Relaxed point defects in SrInLaO4 (Pnma)

Each is one defect in a periodic cell, named by the atoms that it adds and removes. Nearby atoms may have rearranged, and its site needn't be the most stable one. Unless it was free, the lattice is the bulk crystal's, which may come from another functional.

One O vacancy (In12La12O47Sr12, charge +2), loosely relaxed in r2SCAN:
83
Lattice="9.7999 0 0 0 10.3939 0 0 0 12.2183" pbc="T T T"
O 6.224 4.379 0.141
O 6.224 7.748 0.141
O 9.098 0.869 1.001
O 9.169 4.331 1.012
O 9.168 7.797 1.013
In 4.326 0.868 1.289
La 1.036 2.598 1.295
La 1.049 6.063 1.332
La 1.034 9.533 1.294
In 4.351 4.365 1.397
In 4.352 7.762 1.398
Sr 7.511 2.624 1.93
Sr 7.47 6.063 1.866
Sr 7.511 9.507 1.927
O 2.398 0.868 2.254
O 2.408 4.317 2.293
O 2.408 7.812 2.292
O 5.034 2.587 2.427
O 5.033 9.541 2.426
O 5.006 6.064 2.551
O 0.082 2.599 3.597
O 0.116 6.064 3.632
O 0.082 9.53 3.597
O 7.299 0.867 3.831
O 7.309 4.329 3.833
O 7.31 7.801 3.83
Sr 2.532 2.622 4.214
Sr 2.532 9.507 4.212
Sr 2.559 6.064 4.292
In 9.252 0.868 4.767
La 5.938 2.602 4.784
In 9.252 4.334 4.792
La 5.969 6.066 4.819
In 9.252 7.794 4.792
La 5.939 9.527 4.782
O 4.217 0.867 4.976
O 4.264 4.312 5.098
O 4.263 7.818 5.097
O 1.336 0.868 6.023
O 1.313 4.312 6.043
O 1.313 7.817 6.043
O 8.519 2.586 6.221
O 8.515 6.063 6.228
O 8.519 9.542 6.22
O 5.482 2.507 7.145
O 5.527 6.064 7.143
O 5.481 9.622 7.143
La 3.701 0.869 7.192
La 3.843 4.327 7.432
La 3.842 7.799 7.432
In 0.571 2.614 7.475
In 0.563 6.064 7.477
In 0.57 9.515 7.475
Sr 7.327 0.867 7.828
Sr 7.241 4.327 7.955
Sr 7.24 7.801 7.953
O 2.506 6.064 8.431
O 2.544 2.555 8.454
O 2.544 9.573 8.452
O 9.734 0.868 8.635
O 9.704 4.325 8.628
O 9.703 7.804 8.627
O 4.809 4.336 9.737
O 4.811 7.794 9.737
O 7.305 2.587 9.885
O 7.399 6.064 9.909
O 7.304 9.54 9.884
Sr 2.217 0.866 10.319
Sr 2.357 4.335 10.384
Sr 2.359 7.795 10.383
La 8.659 0.865 10.895
La 8.775 4.338 10.892
In 5.472 6.064 10.879
La 8.774 7.79 10.891
In 5.533 2.798 11.033
In 5.533 9.331 11.035
O 0.608 2.577 11.187
O 0.642 6.065 11.204
O 0.607 9.55 11.186
O 3.624 2.567 12.021
O 3.623 9.566 12.019
O 6.082 0.868 12.069
O 3.638 6.066 12.15

One O vacancy (In12La12O47Sr12, charge +1, atomic moments summing to 0.5 μB), loosely relaxed in r2SCAN:
83
Lattice="9.7999 0 0 0 10.3939 0 0 0 12.2183" pbc="T T T"
O 6.175 0.868 0.042
O 6.197 4.327 0.09
O 6.195 7.801 0.09
O 9.139 0.868 1.014
O 9.16 4.331 1.013
O 9.159 7.799 1.013
In 4.332 0.867 1.34
La 1.049 2.594 1.3
La 1.046 6.065 1.326
La 1.048 9.535 1.3
In 4.341 4.345 1.367
In 4.34 7.784 1.367
Sr 7.451 6.065 1.842
Sr 7.482 2.608 1.883
Sr 7.48 9.522 1.883
O 2.394 0.867 2.297
O 2.401 4.33 2.31
O 2.401 7.799 2.311
O 5.015 2.599 2.478
O 5.009 6.065 2.514
O 5.015 9.529 2.479
O 0.094 2.601 3.604
O 0.112 6.064 3.623
O 0.094 9.528 3.604
O 7.303 0.867 3.816
O 7.306 4.331 3.812
O 7.306 7.797 3.812
Sr 2.541 2.618 4.233
Sr 2.542 9.512 4.233
Sr 2.557 6.065 4.279
In 9.257 0.868 4.758
La 5.947 2.602 4.781
In 9.248 4.333 4.775
La 5.962 6.065 4.801
In 9.248 7.796 4.775
La 5.947 9.525 4.781
O 4.23 0.867 5.029
O 4.266 4.322 5.098
O 4.265 7.806 5.099
O 1.338 0.868 6.025
O 1.307 4.32 6.031
O 1.307 7.809 6.031
O 8.514 2.587 6.213
O 8.509 6.064 6.215
O 8.514 9.541 6.212
O 5.505 2.538 7.133
O 5.536 6.064 7.132
O 5.504 9.59 7.133
La 3.76 0.868 7.279
La 3.846 4.329 7.435
La 3.845 7.798 7.435
In 0.567 2.612 7.467
In 0.561 6.065 7.468
In 0.567 9.518 7.468
Sr 7.31 0.867 7.861
Sr 7.243 4.327 7.956
Sr 7.242 7.801 7.956
O 2.527 2.573 8.44
O 2.502 6.064 8.425
O 2.527 9.556 8.44
O 9.731 0.868 8.625
O 9.7 4.329 8.617
O 9.701 7.8 8.616
O 4.804 4.339 9.72
O 4.804 7.789 9.72
O 7.361 2.59 9.885
O 7.403 6.065 9.906
O 7.361 9.538 9.885
Sr 2.27 0.867 10.329
Sr 2.359 4.334 10.384
Sr 2.36 7.794 10.384
La 8.691 0.867 10.905
In 5.47 2.665 10.933
La 8.762 4.331 10.893
In 5.464 6.064 10.873
La 8.762 7.797 10.894
In 5.47 9.464 10.933
O 0.626 2.585 11.187
O 0.642 6.064 11.201
O 0.626 9.545 11.187
O 3.588 2.594 12.112
O 3.615 6.064 12.132
O 3.587 9.535 12.111

One Sr vacancy (In12La12O48Sr11, charge -2), loosely relaxed in r2SCAN:
83
Lattice="9.7999 0 0 0 10.3939 0 0 0 12.2183" pbc="T T T"
O 6.137 0.866 0.169
O 6.158 4.353 0.156
O 6.158 7.774 0.156
O 9.13 0.865 0.891
O 9.166 4.347 1.013
O 9.166 7.78 1.013
La 1.035 2.581 1.268
La 1.079 6.064 1.315
La 1.036 9.545 1.269
In 4.315 0.866 1.388
In 4.321 4.332 1.395
In 4.321 7.794 1.395
Sr 7.442 2.584 1.8
Sr 7.427 6.063 1.839
Sr 7.44 9.542 1.802
O 2.389 0.867 2.336
O 2.378 4.314 2.332
O 2.378 7.812 2.332
O 4.993 2.595 2.54
O 4.97 6.063 2.542
O 4.992 9.531 2.54
O 0.114 2.592 3.539
O 0.114 9.533 3.539
O 0.12 6.063 3.585
O 7.307 4.339 3.748
O 7.307 7.786 3.749
O 7.313 0.866 3.75
Sr 2.586 6.062 4.245
Sr 2.569 2.574 4.29
Sr 2.568 9.552 4.288
In 9.224 0.866 4.735
In 9.266 4.328 4.721
In 9.266 7.798 4.722
La 6.011 2.597 4.827
La 6.007 6.062 4.84
La 6.012 9.529 4.827
O 4.283 4.35 5.049
O 4.282 7.776 5.05
O 4.334 0.865 5.164
O 1.238 0.867 5.93
O 1.355 4.353 5.981
O 1.355 7.773 5.98
O 8.572 2.706 6.084
O 8.571 9.419 6.085
O 8.522 6.062 6.151
O 5.512 2.753 7.1
O 5.551 6.063 7.148
O 5.51 9.372 7.101
In 0.567 2.566 7.393
La 3.802 4.346 7.369
In 0.529 6.063 7.427
La 3.799 7.776 7.369
In 0.568 9.559 7.392
La 4.251 0.868 7.614
Sr 7.245 4.199 7.993
Sr 7.245 7.926 7.993
O 2.547 2.57 8.329
O 2.548 9.557 8.328
O 2.453 6.062 8.436
O 0.062 0.865 8.624
O 9.715 4.305 8.58
O 9.715 7.821 8.581
O 4.753 4.326 9.756
O 4.754 7.801 9.756
O 4.694 0.867 9.923
O 7.376 6.062 9.929
O 7.34 2.714 10.085
O 7.34 9.411 10.084
Sr 2.218 0.866 10.238
Sr 2.34 4.317 10.341
Sr 2.341 7.806 10.341
La 8.639 0.865 10.628
La 8.77 4.35 10.906
In 5.434 6.063 10.884
La 8.771 7.773 10.905
In 5.404 2.623 10.963
In 5.403 9.504 10.963
O 0.626 2.624 11.148
O 0.626 9.5 11.148
O 0.694 6.062 11.196
O 3.547 2.633 12.192
O 3.579 6.064 12.16
O 3.547 9.494 12.192

One La vacancy (In12La11O48Sr12, charge -3), loosely relaxed in r2SCAN:
83
Lattice="9.7999 0 0 0 10.3939 0 0 0 12.2183" pbc="T T T"
O 6.219 4.359 0.136
O 6.219 7.77 0.135
O 6.214 0.867 0.209
O 9.224 0.867 0.959
O 9.195 4.334 1.004
O 9.195 7.795 1.004
La 1.13 2.585 1.268
La 1.08 6.065 1.326
La 1.131 9.545 1.269
In 4.37 0.867 1.429
In 4.341 4.341 1.392
In 4.343 7.788 1.393
Sr 7.51 2.591 1.867
Sr 7.459 6.065 1.864
Sr 7.509 9.538 1.868
O 2.419 0.868 2.346
O 2.395 4.332 2.352
O 2.396 7.797 2.352
O 5.054 2.632 2.483
O 5.004 6.064 2.525
O 5.054 9.497 2.484
O 0.087 2.602 3.521
O 0.087 9.527 3.522
O 0.077 6.064 3.57
O 7.319 0.868 3.756
O 7.29 4.352 3.764
O 7.289 7.777 3.766
Sr 2.535 6.065 4.317
Sr 2.528 2.55 4.371
Sr 2.527 9.58 4.372
In 9.209 0.868 4.726
In 9.229 4.323 4.723
In 9.228 7.806 4.723
La 5.923 2.576 4.821
La 5.938 6.064 4.846
La 5.924 9.555 4.82
O 4.335 0.867 4.893
O 4.237 4.333 5.074
O 4.238 7.797 5.075
O 1.177 0.868 5.919
O 1.281 4.354 5.951
O 1.281 7.775 5.95
O 8.537 2.676 6.113
O 8.537 9.453 6.114
O 8.507 6.064 6.181
O 5.703 2.802 7.102
O 5.702 9.325 7.101
O 5.553 6.066 7.156
In 0.523 2.587 7.401
La 3.883 4.174 7.45
In 0.61 6.065 7.419
In 0.522 9.542 7.4
La 3.879 7.954 7.453
Sr 7.313 4.367 7.919
Sr 7.314 7.761 7.92
Sr 6.665 0.868 8.166
O 2.366 2.728 8.413
O 2.536 6.063 8.378
O 2.365 9.402 8.413
O 9.62 0.867 8.543
O 9.69 4.363 8.599
O 9.69 7.766 8.599
O 4.768 4.316 9.807
O 4.768 7.814 9.808
Sr 2.469 0.868 9.912
O 4.883 0.868 9.89
O 7.38 6.064 9.945
O 7.385 2.62 9.998
O 7.386 9.509 9.997
Sr 2.317 4.335 10.321
Sr 2.318 7.793 10.32
La 8.845 0.868 10.798
La 8.744 4.335 10.903
In 5.437 6.065 10.899
La 8.744 7.794 10.902
In 5.457 2.615 10.997
In 5.458 9.515 10.997
O 0.659 2.623 11.155
O 0.653 6.065 11.2
O 0.659 9.505 11.156
O 3.596 2.643 12.213
O 3.59 6.065 12.179
O 3.596 9.486 12.212

One La vacancy (In12La11O48Sr12, charge -2, atomic moments summing to 0.8 μB), loosely relaxed in r2SCAN:
83
Lattice="9.7999 0 0 0 10.3939 0 0 0 12.2183" pbc="T T T"
O 3.61 2.645 0.022
O 3.609 9.485 0.02
O 6.206 0.868 0.235
O 6.205 4.335 0.166
O 6.204 7.793 0.163
O 9.216 0.866 0.963
O 9.2 4.33 0.999
O 9.198 7.799 1
La 1.123 2.584 1.258
La 1.086 6.065 1.311
La 1.125 9.543 1.257
In 4.346 0.867 1.417
In 4.342 4.329 1.416
In 4.342 7.799 1.416
Sr 7.504 2.589 1.84
Sr 7.503 9.54 1.841
Sr 7.458 6.064 1.854
O 2.407 0.866 2.366
O 2.393 4.331 2.358
O 2.393 7.799 2.358
O 5 6.064 2.538
O 5.023 2.587 2.566
O 5.024 9.539 2.562
O 0.078 2.615 3.518
O 0.078 9.515 3.518
O 0.097 6.064 3.562
O 7.313 0.868 3.77
O 7.297 4.365 3.757
O 7.297 7.766 3.758
Sr 2.496 2.608 4.345
Sr 2.548 6.066 4.306
Sr 2.495 9.523 4.346
In 9.229 0.869 4.702
In 9.241 4.343 4.717
In 9.241 7.786 4.716
La 6.033 2.634 4.826
La 5.933 6.065 4.85
La 6.03 9.498 4.823
O 4.258 0.871 4.923
O 4.261 4.328 5.074
O 4.259 7.803 5.075
O 1.181 0.868 5.913
O 1.288 4.357 5.946
O 1.287 7.774 5.948
O 8.521 2.688 6.095
O 8.52 9.441 6.093
O 8.5 6.065 6.171
O 5.688 2.759 7.068
O 5.688 9.368 7.066
O 5.558 6.066 7.153
In 0.51 2.592 7.397
La 3.874 4.182 7.438
In 0.6 6.064 7.417
La 3.873 7.947 7.439
In 0.505 9.537 7.395
Sr 7.29 4.368 7.952
Sr 7.289 7.761 7.951
Sr 6.685 0.867 8.17
O 2.358 2.739 8.396
O 2.531 6.066 8.368
O 2.353 9.389 8.395
O 9.603 0.867 8.525
O 9.672 4.364 8.587
O 9.671 7.765 8.587
O 4.783 4.312 9.796
O 4.781 7.819 9.795
Sr 2.465 0.866 9.88
O 4.885 0.868 9.898
O 7.388 2.619 9.994
O 7.376 6.064 9.969
O 7.388 9.509 9.993
Sr 2.329 4.343 10.332
Sr 2.329 7.786 10.331
La 8.857 0.867 10.806
La 8.763 4.332 10.903
In 5.431 6.065 10.911
La 8.761 7.795 10.903
In 5.461 2.613 11.003
In 5.461 9.517 11.002
O 0.681 2.612 11.144
O 0.681 9.514 11.143
O 0.661 6.065 11.188
O 3.601 6.065 12.187

One In vacancy (In11La12O48Sr12, charge -3), loosely relaxed in r2SCAN:
83
Lattice="9.7999 0 0 0 10.3939 0 0 0 12.2183" pbc="T T T"
O 6.24 4.341 0.06
O 6.239 7.782 0.061
O 9.156 0.864 1.031
O 9.115 4.33 1.038
O 9.114 7.796 1.038
La 1.064 2.573 1.334
In 4.306 4.31 1.306
La 1.015 6.063 1.324
In 4.304 7.814 1.306
La 1.063 9.549 1.337
Sr 7.311 2.556 1.751
Sr 7.305 9.571 1.752
Sr 7.421 6.063 1.85
O 2.361 4.366 2.315
O 2.36 7.758 2.315
O 2.129 0.866 2.403
O 4.98 6.062 2.462
O 5.056 2.904 2.688
O 5.053 9.22 2.688
O 0.125 6.062 3.64
O 0.137 2.631 3.667
O 0.138 9.493 3.668
O 7.334 0.866 3.777
O 7.344 4.374 3.843
O 7.344 7.75 3.843
Sr 2.639 2.579 4.166
Sr 2.642 9.545 4.161
Sr 2.542 6.062 4.27
In 9.287 0.866 4.733
La 5.962 2.607 4.745
La 5.964 9.516 4.742
In 9.26 4.332 4.79
La 5.911 6.063 4.761
In 9.26 7.792 4.79
O 4.265 0.864 5.097
O 4.229 4.368 5.141
O 4.228 7.757 5.142
O 1.319 0.865 6.04
O 1.302 4.34 6.054
O 1.301 7.785 6.055
O 8.508 2.592 6.221
O 8.52 6.061 6.239
O 8.507 9.531 6.22
O 5.525 2.595 7.124
O 5.56 6.062 7.114
O 5.525 9.529 7.123
La 3.819 0.866 7.419
La 3.852 4.326 7.438
La 3.851 7.797 7.438
In 0.561 2.591 7.467
In 0.558 6.062 7.475
In 0.558 9.533 7.468
Sr 7.235 0.865 7.939
Sr 7.24 4.326 7.957
Sr 7.24 7.798 7.958
O 2.493 2.589 8.446
O 2.499 6.062 8.423
O 2.492 9.535 8.446
O 9.663 0.865 8.58
O 9.699 4.328 8.619
O 9.698 7.795 8.62
O 4.776 0.865 9.711
O 4.853 4.342 9.663
O 4.853 7.78 9.663
O 7.396 2.626 9.847
O 7.395 9.497 9.848
O 7.417 6.061 9.888
Sr 2.346 4.339 10.376
Sr 2.347 7.785 10.378
Sr 2.433 0.863 10.529
In 5.462 6.061 10.847
La 8.718 0.866 10.908
In 5.457 2.576 10.901
La 8.721 4.316 10.919
La 8.72 7.806 10.92
In 5.456 9.547 10.9
O 0.617 2.602 11.195
O 0.61 6.062 11.204
O 0.615 9.522 11.196
O 3.552 2.866 11.96
O 3.553 9.257 11.96
O 6.481 0.864 12.079
O 3.608 6.061 12.081

One In vacancy (In11La12O48Sr12, charge -2, atomic moments summing to 0.8 μB), loosely relaxed in r2SCAN:
83
Lattice="9.7999 0 0 0 10.3939 0 0 0 12.2183" pbc="T T T"
O 6.225 4.343 0.076
O 6.226 7.78 0.075
O 9.169 0.866 1.043
O 9.124 4.324 1.035
O 9.123 7.805 1.037
La 1.085 2.569 1.333
In 4.28 4.348 1.254
La 1.009 6.065 1.325
In 4.286 7.789 1.266
La 1.085 9.559 1.336
Sr 7.362 2.563 1.764
Sr 7.424 6.065 1.837
Sr 7.339 9.563 1.763
O 2.374 4.369 2.318
O 2.372 7.755 2.318
O 2.175 0.87 2.422
O 4.974 6.058 2.456
O 5.013 2.9 2.674
O 5.021 9.222 2.671
O 0.111 6.061 3.628
O 0.123 2.628 3.652
O 0.128 9.495 3.654
O 7.309 0.867 3.774
O 7.315 4.343 3.813
O 7.321 7.768 3.819
Sr 2.618 2.577 4.197
Sr 2.633 9.546 4.185
Sr 2.54 6.061 4.27
In 9.288 0.863 4.725
In 9.25 4.331 4.773
La 5.93 6.063 4.773
In 9.253 7.792 4.772
La 6.006 9.517 4.818
La 6.027 2.592 4.856
O 4.306 0.87 5.096
O 4.264 4.334 5.122
O 4.257 7.774 5.126
O 1.315 0.866 6.034
O 1.296 4.339 6.037
O 1.297 7.785 6.038
O 8.49 2.591 6.203
O 8.506 6.059 6.212
O 8.492 9.531 6.2
O 5.548 6.058 7.111
O 5.531 9.531 7.137
O 5.534 2.593 7.153
La 3.811 0.863 7.428
La 3.843 4.324 7.435
La 3.845 7.8 7.435
In 0.554 2.59 7.461
In 0.551 6.062 7.462
In 0.553 9.533 7.46
Sr 7.23 0.862 7.976
Sr 7.237 4.334 7.971
Sr 7.235 7.792 7.966
O 2.492 2.588 8.436
O 2.498 6.061 8.408
O 2.49 9.536 8.436
O 9.659 0.865 8.576
O 9.694 4.328 8.607
O 9.692 7.795 8.607
O 4.778 0.866 9.717
O 4.847 4.339 9.663
O 4.85 7.786 9.661
O 7.394 2.627 9.863
O 7.418 6.063 9.895
O 7.391 9.498 9.862
Sr 2.338 4.335 10.362
Sr 2.339 7.791 10.363
Sr 2.43 0.864 10.528
In 5.462 6.064 10.834
La 8.723 0.864 10.924
In 5.458 2.576 10.91
La 8.733 4.315 10.916
La 8.733 7.815 10.918
In 5.456 9.549 10.91
O 0.622 2.599 11.198
O 0.611 6.063 11.206
O 0.622 9.528 11.2
O 3.549 2.865 11.972
O 3.549 9.259 11.969
O 6.472 0.868 12.112
O 3.599 6.066 12.067

One interstitial O atom (In12La12O49Sr12, charge -2), loosely relaxed in r2SCAN:
85
Lattice="9.7999 0 0 0 10.3939 0 0 0 12.2183" pbc="T T T"
O 6.303 0.92 0.083
O 6.303 4.275 0.083
O 6.061 7.796 0.109
O 2.242 7.797 0.318
O 9.163 0.89 1.032
O 9.165 4.307 1.032
O 9.081 7.793 1.02
In 4.363 0.893 1.325
La 1.059 2.597 1.314
In 4.363 4.303 1.324
La 1.127 6.105 1.309
La 1.12 9.482 1.314
In 4.15 7.793 1.369
Sr 7.475 2.599 1.838
Sr 7.431 6.065 1.815
Sr 7.434 9.525 1.814
O 2.423 0.893 2.345
O 2.423 4.301 2.345
O 5.027 2.598 2.496
O 4.98 6.067 2.481
O 4.98 9.521 2.479
O 2.382 7.795 2.77
O 0.092 2.599 3.616
O 0.072 6.052 3.635
O 0.07 9.539 3.638
O 7.284 0.854 3.788
O 7.284 4.342 3.789
O 7.283 7.796 3.798
Sr 2.556 2.598 4.26
Sr 2.51 6.04 4.343
Sr 2.509 9.549 4.343
In 9.235 7.794 4.747
In 9.22 0.869 4.754
La 5.979 2.597 4.794
In 9.222 4.329 4.753
La 5.925 6.07 4.769
La 5.924 9.522 4.768
O 4.273 0.887 5.096
O 4.274 4.309 5.097
O 4.28 7.796 5.146
O 1.269 0.887 6.015
O 1.27 4.311 6.015
O 1.27 7.797 6.05
O 8.467 2.598 6.172
O 8.479 6.069 6.21
O 8.48 9.52 6.21
O 5.555 2.6 7.109
O 5.537 6.065 7.119
O 5.537 9.526 7.119
La 3.854 0.878 7.428
In 0.534 2.599 7.448
La 3.853 4.321 7.428
La 3.85 7.794 7.444
In 0.53 6.05 7.454
In 0.531 9.542 7.455
Sr 7.223 0.864 7.976
Sr 7.224 4.333 7.978
Sr 7.248 7.795 7.953
O 2.488 2.599 8.401
O 2.487 6.026 8.369
O 2.488 9.566 8.368
O 9.656 0.877 8.573
O 9.657 4.32 8.573
O 9.701 7.795 8.604
O 4.87 0.893 9.637
O 4.87 4.306 9.637
O 4.769 7.796 9.709
O 7.41 2.598 9.851
O 7.391 6.088 9.91
O 7.388 9.504 9.91
Sr 2.268 7.797 10.28
Sr 2.376 0.878 10.385
Sr 2.378 4.319 10.387
La 8.736 0.876 10.931
In 5.49 2.599 10.858
La 8.735 4.321 10.93
In 5.458 6.051 10.864
La 8.794 7.796 10.905
In 5.455 9.541 10.864
O 0.571 5.975 11.11
O 0.57 9.616 11.112
O 0.661 2.599 11.192
O 3.71 5.7 12.033
O 3.707 9.894 12.032
O 3.639 2.599 12.097

One interstitial O atom (In12La12O49Sr12, charge -1, atomic moments summing to 0.9 μB), loosely relaxed in r2SCAN:
85
Lattice="9.7999 0 0 0 10.3939 0 0 0 12.2183" pbc="T T T"
O 6.287 0.914 0.068
O 6.286 4.282 0.068
O 6.152 7.794 0.079
O 2.282 7.792 0.56
O 9.135 0.901 1.027
O 9.135 4.294 1.027
O 9.076 7.795 1.041
In 4.346 0.883 1.289
La 1.056 2.597 1.305
In 4.344 4.314 1.289
In 4.304 7.797 1.313
La 0.993 6.043 1.367
La 0.996 9.547 1.362
Sr 7.448 2.599 1.824
Sr 7.403 6.057 1.818
Sr 7.407 9.535 1.817
O 2.408 0.877 2.319
O 2.406 4.319 2.319
O 4.996 2.599 2.47
O 4.971 6.074 2.458
O 4.974 9.518 2.458
O 2.384 7.797 2.649
O 0.091 2.598 3.618
O 0.07 6.06 3.656
O 0.069 9.532 3.654
O 7.28 0.855 3.796
O 7.28 4.342 3.797
O 7.275 7.797 3.802
Sr 2.544 2.599 4.249
Sr 2.507 6.02 4.342
Sr 2.504 9.572 4.344
In 9.214 0.874 4.773
La 5.945 2.597 4.768
In 9.217 4.323 4.774
La 5.921 6.069 4.773
In 9.213 7.796 4.785
La 5.92 9.525 4.773
O 4.248 0.873 5.08
O 4.25 4.324 5.081
O 4.235 7.796 5.106
O 1.281 0.874 6.017
O 1.282 4.324 6.017
O 1.277 7.797 6.039
O 8.486 2.599 6.189
O 8.484 6.067 6.22
O 8.485 9.523 6.22
O 5.544 2.599 7.083
O 5.532 6.068 7.108
O 5.531 9.522 7.108
La 3.851 0.874 7.424
La 3.85 4.323 7.424
La 3.839 7.794 7.449
In 0.546 2.599 7.462
In 0.544 6.058 7.473
In 0.544 9.532 7.475
Sr 7.251 7.795 7.941
Sr 7.231 0.869 7.952
Sr 7.232 4.328 7.954
O 2.496 2.598 8.405
O 2.495 6.046 8.412
O 2.496 9.544 8.411
O 9.675 0.872 8.587
O 9.676 4.325 8.587
O 9.7 7.795 8.615
O 4.875 0.901 9.624
O 4.876 4.294 9.624
O 4.798 7.797 9.701
O 7.425 2.597 9.85
O 7.41 6.077 9.888
O 7.41 9.514 9.886
Sr 2.384 0.871 10.387
Sr 2.382 4.324 10.387
Sr 2.337 7.795 10.404
In 5.5 2.598 10.846
In 5.481 6.037 10.823
In 5.482 9.554 10.826
La 8.747 0.877 10.906
La 8.747 4.316 10.906
La 8.779 7.797 10.905
O 0.661 2.598 11.195
O 0.599 6.012 11.177
O 0.601 9.579 11.176
O 3.729 5.775 11.995
O 3.728 9.813 11.997
O 3.628 2.598 12.082

One interstitial Sr atom (In12La12O48Sr13, charge +2), loosely relaxed in r2SCAN:
85
Lattice="9.7999 0 0 0 10.3939 0 0 0 12.2183" pbc="T T T"
O 6.29 0.848 -0.001
O 6.214 4.33 -0.001
O 6.29 7.814 0
O 9.177 4.33 0.864
O 9.165 0.842 1.06
O 9.165 7.819 1.061
In 4.409 0.877 1.242
La 1.098 2.624 1.228
La 1.097 6.037 1.228
In 4.409 7.782 1.242
In 4.399 4.33 1.271
La 0.993 9.527 1.352
Sr 7.487 2.652 1.81
Sr 7.489 6.009 1.809
Sr 7.366 9.528 1.79
O 2.441 0.859 2.147
O 2.441 7.801 2.146
O 2.459 4.33 2.179
O 5.033 2.587 2.409
O 5.034 6.072 2.409
O 4.997 9.527 2.425
O 0.091 2.696 3.417
O 0.09 5.964 3.417
O 7.323 0.878 3.664
O 7.304 4.33 3.724
O 7.323 7.781 3.662
O 0.315 9.527 3.813
Sr 2.945 9.527 3.918
Sr 2.603 2.625 4.145
Sr 2.605 6.036 4.145
In 9.232 1.043 4.552
In 9.231 7.617 4.552
La 5.961 2.594 4.727
In 9.248 4.33 4.696
La 5.96 6.066 4.728
La 6.13 9.526 4.87
O 4.296 4.33 5.002
O 4.337 0.846 5.056
O 4.336 7.814 5.056
O 1.356 1.274 5.775
O 1.357 7.385 5.775
O 1.326 4.329 5.928
O 8.495 2.614 6.083
O 8.496 6.044 6.084
O 8.247 9.524 6.077
Sr 0.774 9.526 6.402
O 5.526 2.602 7.071
O 5.527 6.057 7.072
O 5.507 9.526 7.165
In 0.619 2.647 7.326
La 3.827 4.33 7.327
In 0.62 6.013 7.326
La 3.884 0.883 7.387
La 3.885 7.773 7.387
Sr 7.257 4.33 7.846
Sr 7.256 0.889 7.878
Sr 7.257 7.77 7.877
O 2.525 2.579 8.406
O 2.525 6.08 8.407
O 9.738 4.33 8.504
O 2.382 9.526 8.469
O 9.624 0.982 8.557
O 9.625 7.677 8.558
In 0.358 9.527 9.117
O 4.909 0.866 9.646
O 4.78 4.33 9.623
O 4.908 7.795 9.647
O 7.407 2.634 9.835
O 7.407 6.027 9.835
O 7.629 9.527 9.843
Sr 2.355 4.33 10.275
Sr 2.536 0.957 10.479
Sr 2.535 7.702 10.48
In 5.486 2.655 10.774
La 8.833 4.332 10.767
In 5.486 6.005 10.773
In 5.534 9.527 10.765
La 8.575 0.98 11.043
La 8.575 7.68 11.044
O 0.647 2.536 11.144
O 0.647 6.125 11.145
O 0.65 9.528 11.144
O 3.667 2.59 12.032
O 3.667 6.07 12.032
O 3.71 9.528 12.019

One interstitial La atom (In12La13O48Sr12, charge +3), loosely relaxed in r2SCAN:
85
Lattice="9.7999 0 0 0 10.3939 0 0 0 12.2183" pbc="T T T"
O 3.593 2.612 0
O 3.596 6.055 0.008
O 6.202 4.327 0.14
O 6.219 1.192 0.298
O 6.222 7.46 0.311
O 9.207 0.843 1.003
O 9.209 7.816 1.004
O 9.161 4.33 1.069
La 1.184 9.527 1.196
La 1.022 2.6 1.341
La 1.025 6.062 1.343
In 4.324 4.326 1.376
In 4.277 1.096 1.574
In 4.289 7.552 1.594
Sr 7.481 2.62 1.929
Sr 7.489 6.035 1.937
Sr 7.827 9.525 2.143
O 5.164 9.523 2.178
O 2.382 4.33 2.341
O 2.377 0.878 2.41
O 2.382 7.784 2.407
O 4.991 2.716 2.659
O 4.997 5.928 2.668
O 0.094 2.588 3.649
O 0.092 6.072 3.65
O 0.061 9.527 3.626
O 7.304 0.857 3.904
O 7.328 4.329 3.887
O 7.304 7.803 3.906
Sr 2.543 2.665 4.27
Sr 2.541 5.993 4.272
Sr 2.42 9.528 4.271
La 5.857 9.529 4.681
In 9.274 0.877 4.813
In 9.261 4.33 4.795
In 9.275 7.785 4.814
La 5.977 2.624 4.856
La 5.981 6.038 4.862
O 4.227 0.846 4.98
O 4.227 7.813 4.976
O 4.256 4.331 5.215
O 1.359 0.851 6.057
O 1.275 4.333 6.065
O 1.358 7.811 6.056
O 8.53 2.59 6.248
O 8.53 6.072 6.249
O 8.578 9.528 6.256
O 5.527 9.525 7.069
La 3.622 1.013 7.205
O 5.51 2.522 7.162
O 5.508 6.146 7.167
La 3.621 7.652 7.2
In 0.547 2.662 7.508
La 3.894 4.333 7.524
In 0.549 6.001 7.51
In 0.603 9.529 7.498
Sr 7.422 0.966 7.799
Sr 7.423 7.699 7.799
Sr 7.219 4.332 8.031
O 2.471 2.636 8.448
O 2.73 9.527 8.407
O 2.474 6.032 8.451
O 9.791 0.86 8.637
O 9.792 7.802 8.637
O 9.641 4.332 8.666
In 5.214 9.53 9.071
O 4.69 0.939 9.827
O 4.797 4.332 9.786
O 7.217 9.528 9.84
O 7.385 2.576 9.897
O 7.383 6.088 9.9
O 4.692 7.737 9.855
Sr 2.305 0.897 10.372
Sr 2.319 4.331 10.437
Sr 2.305 7.769 10.372
La 8.765 0.884 10.891
La 8.769 7.775 10.892
In 5.49 2.658 10.958
La 8.697 4.331 10.966
In 5.491 6.001 10.964
O 0.585 9.527 11.118
O 0.599 2.606 11.214
O 0.603 6.056 11.215
La 5.53 9.519 11.854
O 3.314 9.559 12.151
